Relaxed structures from a DFT study of Ru(CO)3 adsorbed on Ru(0001)

They can include metastable forms and reference structures, such as a clean host or a free molecule. Learned potentials proposed many of the starting structures, and made any amorphous part.

A slab (C3O3Ru65), relaxed in rev-vdW-DF2 with the first 32 atoms held:
71
Lattice="10.8425 0 0 -5.4212 9.3898 0 0 0 25" pbc="T T F"
Ru 0 1.565 6
Ru 2.711 1.565 6
Ru 5.421 1.565 6
Ru 8.132 1.565 6
Ru -1.355 3.912 6
Ru 1.355 3.912 6
Ru 4.066 3.912 6
Ru 6.777 3.912 6
Ru -2.711 6.26 6
Ru 0 6.26 6
Ru 2.711 6.26 6
Ru 5.421 6.26 6
Ru -4.066 8.607 6
Ru -1.355 8.607 6
Ru 1.355 8.607 6
Ru 4.066 8.607 6
Ru 1.355 0.783 8.138
Ru 4.066 0.783 8.138
Ru 6.777 0.783 8.138
Ru 9.487 0.783 8.138
Ru 0 3.13 8.138
Ru 2.711 3.13 8.138
Ru 5.421 3.13 8.138
Ru 8.132 3.13 8.138
Ru -1.355 5.477 8.138
Ru 1.355 5.477 8.138
Ru 4.066 5.477 8.138
Ru 6.777 5.477 8.138
Ru -2.711 7.825 8.138
Ru 0 7.825 8.138
Ru 2.711 7.825 8.138
Ru 5.421 7.825 8.138
Ru 5.425 1.56 10.211
Ru 1.369 8.582 10.248
Ru 0.012 1.561 10.28
Ru 2.726 1.554 10.275
Ru 8.151 1.565 10.252
Ru -1.348 3.909 10.27
Ru 1.358 3.901 10.278
Ru 4.081 3.896 10.272
Ru 6.776 3.915 10.271
Ru -2.708 6.256 10.285
Ru 0.013 6.258 10.272
Ru 2.712 6.261 10.277
Ru 5.423 6.257 10.265
Ru -4.059 8.605 10.265
Ru -1.351 8.61 10.277
Ru 4.067 8.602 10.267
Ru 1.325 0.78 12.329
Ru 6.767 0.81 12.312
Ru 9.499 0.799 12.322
Ru -0.007 3.123 12.331
Ru 8.152 3.129 12.328
Ru 2.682 3.151 12.329
Ru 1.351 5.443 12.331
Ru -1.355 5.476 12.331
Ru 4.041 5.501 12.327
Ru 6.779 5.495 12.328
Ru -2.714 7.798 12.332
Ru 5.403 7.825 12.332
Ru 5.427 3.156 12.435
Ru -0.045 7.773 12.399
Ru 2.735 7.819 12.432
Ru 4.028 0.782 12.469
C 1.375 8.594 13.715
C 3.736 0.806 14.446
Ru 5.666 1.424 14.472
C 5.247 3.337 14.528
O 1.119 8.91 14.909
O 5.03 4.195 15.315
O 3.03 0.636 15.382

A slab (C3O3Ru65), relaxed in rev-vdW-DF2 with the first 32 atoms held:
71
Lattice="10.8425 0 0 -5.4212 9.3898 0 0 0 25" pbc="T T F"
Ru 0 1.565 6
Ru 2.711 1.565 6
Ru 5.421 1.565 6
Ru 8.132 1.565 6
Ru -1.355 3.912 6
Ru 1.355 3.912 6
Ru 4.066 3.912 6
Ru 6.777 3.912 6
Ru -2.711 6.26 6
Ru 0 6.26 6
Ru 2.711 6.26 6
Ru 5.421 6.26 6
Ru -4.066 8.607 6
Ru -1.355 8.607 6
Ru 1.355 8.607 6
Ru 4.066 8.607 6
Ru 1.355 0.783 8.138
Ru 4.066 0.783 8.138
Ru 6.777 0.783 8.138
Ru 9.487 0.783 8.138
Ru 0 3.13 8.138
Ru 2.711 3.13 8.138
Ru 5.421 3.13 8.138
Ru 8.132 3.13 8.138
Ru -1.355 5.477 8.138
Ru 1.355 5.477 8.138
Ru 4.066 5.477 8.138
Ru 6.777 5.477 8.138
Ru -2.711 7.825 8.138
Ru 0 7.825 8.138
Ru 2.711 7.825 8.138
Ru 5.421 7.825 8.138
Ru 2.728 1.554 10.236
Ru 1.346 3.916 10.237
Ru 4.083 3.925 10.247
Ru 0.012 1.554 10.277
Ru 5.428 1.561 10.277
Ru 8.139 1.558 10.279
Ru -1.349 3.909 10.27
Ru 6.781 3.92 10.279
Ru -2.7 6.253 10.282
Ru -0.002 6.264 10.273
Ru 2.723 6.251 10.271
Ru 5.421 6.255 10.276
Ru -4.06 8.608 10.277
Ru -1.347 8.6 10.262
Ru 1.361 8.601 10.271
Ru 4.075 8.602 10.268
Ru 6.777 0.773 12.332
Ru 9.469 0.783 12.332
Ru 0.002 3.141 12.327
Ru 8.138 3.126 12.329
Ru 2.677 3.15 12.31
Ru -1.346 5.463 12.334
Ru 1.334 5.486 12.323
Ru 6.804 5.489 12.337
Ru -2.703 7.793 12.332
Ru 0.004 7.832 12.332
Ru 2.718 7.804 12.334
Ru 5.408 7.787 12.337
Ru 4.092 0.746 12.376
Ru 1.352 0.758 12.426
Ru 5.48 3.112 12.382
Ru 4.069 5.479 12.449
C 3.968 3.862 13.73
C 1.204 0.671 14.518
Ru 2.937 1.606 14.461
O 4.055 3.428 14.907
O 0.385 0.312 15.294
C 3.735 0.362 15.643
O -1.192 8.912 16.265

A slab (C3O3Ru65), relaxed in rev-vdW-DF2 with the first 32 atoms held:
71
Lattice="10.8425 0 0 -5.4212 9.3898 0 0 0 25" pbc="T T F"
Ru 0 1.565 6
Ru 2.711 1.565 6
Ru 5.421 1.565 6
Ru 8.132 1.565 6
Ru -1.355 3.912 6
Ru 1.355 3.912 6
Ru 4.066 3.912 6
Ru 6.777 3.912 6
Ru -2.711 6.26 6
Ru 0 6.26 6
Ru 2.711 6.26 6
Ru 5.421 6.26 6
Ru -4.066 8.607 6
Ru -1.355 8.607 6
Ru 1.355 8.607 6
Ru 4.066 8.607 6
Ru 1.355 0.783 8.138
Ru 4.066 0.783 8.138
Ru 6.777 0.783 8.138
Ru 9.487 0.783 8.138
Ru 0 3.13 8.138
Ru 2.711 3.13 8.138
Ru 5.421 3.13 8.138
Ru 8.132 3.13 8.138
Ru -1.355 5.477 8.138
Ru 1.355 5.477 8.138
Ru 4.066 5.477 8.138
Ru 6.777 5.477 8.138
Ru -2.711 7.825 8.138
Ru 0 7.825 8.138
Ru 2.711 7.825 8.138
Ru 5.421 7.825 8.138
Ru 0.026 1.571 10.248
Ru 8.135 1.557 10.249
Ru 4.07 8.607 10.246
Ru 2.718 1.562 10.277
Ru 5.426 1.563 10.256
Ru -1.351 3.91 10.276
Ru 1.363 3.909 10.274
Ru 4.075 3.907 10.278
Ru 6.781 3.905 10.273
Ru -2.705 6.255 10.266
Ru 0.001 6.254 10.278
Ru 2.716 6.254 10.258
Ru 5.424 6.255 10.273
Ru -4.056 8.601 10.276
Ru -1.354 8.601 10.277
Ru 1.36 8.601 10.259
Ru 1.358 0.78 12.33
Ru 4.049 0.797 12.323
Ru 9.515 0.796 12.296
Ru 0.004 3.126 12.33
Ru 2.716 3.131 12.335
Ru 5.423 3.129 12.332
Ru 8.129 3.108 12.342
Ru 1.363 5.444 12.323
Ru -1.372 5.459 12.331
Ru 4.068 5.475 12.333
Ru 6.776 5.477 12.333
Ru -2.728 7.815 12.331
Ru 5.404 7.826 12.342
Ru 6.791 0.794 12.392
Ru -0.031 7.805 12.364
Ru 2.73 7.824 12.394
C 1.528 8.648 13.986
Ru 8.547 0.242 14.543
O 0.51 8.094 14.46
C 7.961 1.567 15.771
C 3.955 8.528 15.853
O 7.551 2.351 16.512
O 4.416 7.821 16.639

A slab (C3O3Ru65), relaxed in rev-vdW-DF2 with the first 32 atoms held:
71
Lattice="10.8425 0 0 -5.4212 9.3898 0 0 0 25" pbc="T T F"
Ru 0 1.565 6
Ru 2.711 1.565 6
Ru 5.421 1.565 6
Ru 8.132 1.565 6
Ru -1.355 3.912 6
Ru 1.355 3.912 6
Ru 4.066 3.912 6
Ru 6.777 3.912 6
Ru -2.711 6.26 6
Ru 0 6.26 6
Ru 2.711 6.26 6
Ru 5.421 6.26 6
Ru -4.066 8.607 6
Ru -1.355 8.607 6
Ru 1.355 8.607 6
Ru 4.066 8.607 6
Ru 1.355 0.783 8.138
Ru 4.066 0.783 8.138
Ru 6.777 0.783 8.138
Ru 9.487 0.783 8.138
Ru 0 3.13 8.138
Ru 2.711 3.13 8.138
Ru 5.421 3.13 8.138
Ru 8.132 3.13 8.138
Ru -1.355 5.477 8.138
Ru 1.355 5.477 8.138
Ru 4.066 5.477 8.138
Ru 6.777 5.477 8.138
Ru -2.711 7.825 8.138
Ru 0 7.825 8.138
Ru 2.711 7.825 8.138
Ru 5.421 7.825 8.138
Ru 4.087 8.595 10.228
Ru -0.001 1.567 10.271
Ru 2.721 1.568 10.279
Ru 5.429 1.563 10.277
Ru 8.15 1.553 10.274
Ru -1.35 3.909 10.263
Ru 1.361 3.913 10.286
Ru 4.071 3.906 10.275
Ru 6.789 3.913 10.281
Ru 5.424 6.248 10.255
Ru -2.705 6.258 10.266
Ru 0.009 6.262 10.264
Ru 2.715 6.258 10.269
Ru -4.056 8.604 10.255
Ru -1.346 8.603 10.278
Ru 1.369 8.605 10.261
Ru 1.379 0.79 12.33
Ru 4.077 0.781 12.33
Ru 6.741 0.8 12.33
Ru 2.715 3.139 12.335
Ru 5.43 3.134 12.328
Ru 8.116 3.148 12.332
Ru 0.016 3.159 12.329
Ru 4.076 5.449 12.336
Ru -1.355 5.482 12.33
Ru 1.339 5.451 12.332
Ru 6.766 5.5 12.327
Ru -2.71 7.822 12.324
Ru -0.027 7.833 12.329
Ru 5.47 7.815 12.331
Ru 9.497 0.84 12.425
Ru 2.66 7.793 12.489
C 9.379 1.117 14.419
C 2.388 7.63 14.376
Ru 4.445 8.544 14.462
O 9.128 1.887 15.284
C -4.801 8.862 15.422
O 1.968 7.419 15.457
O -3.824 9.059 16.007
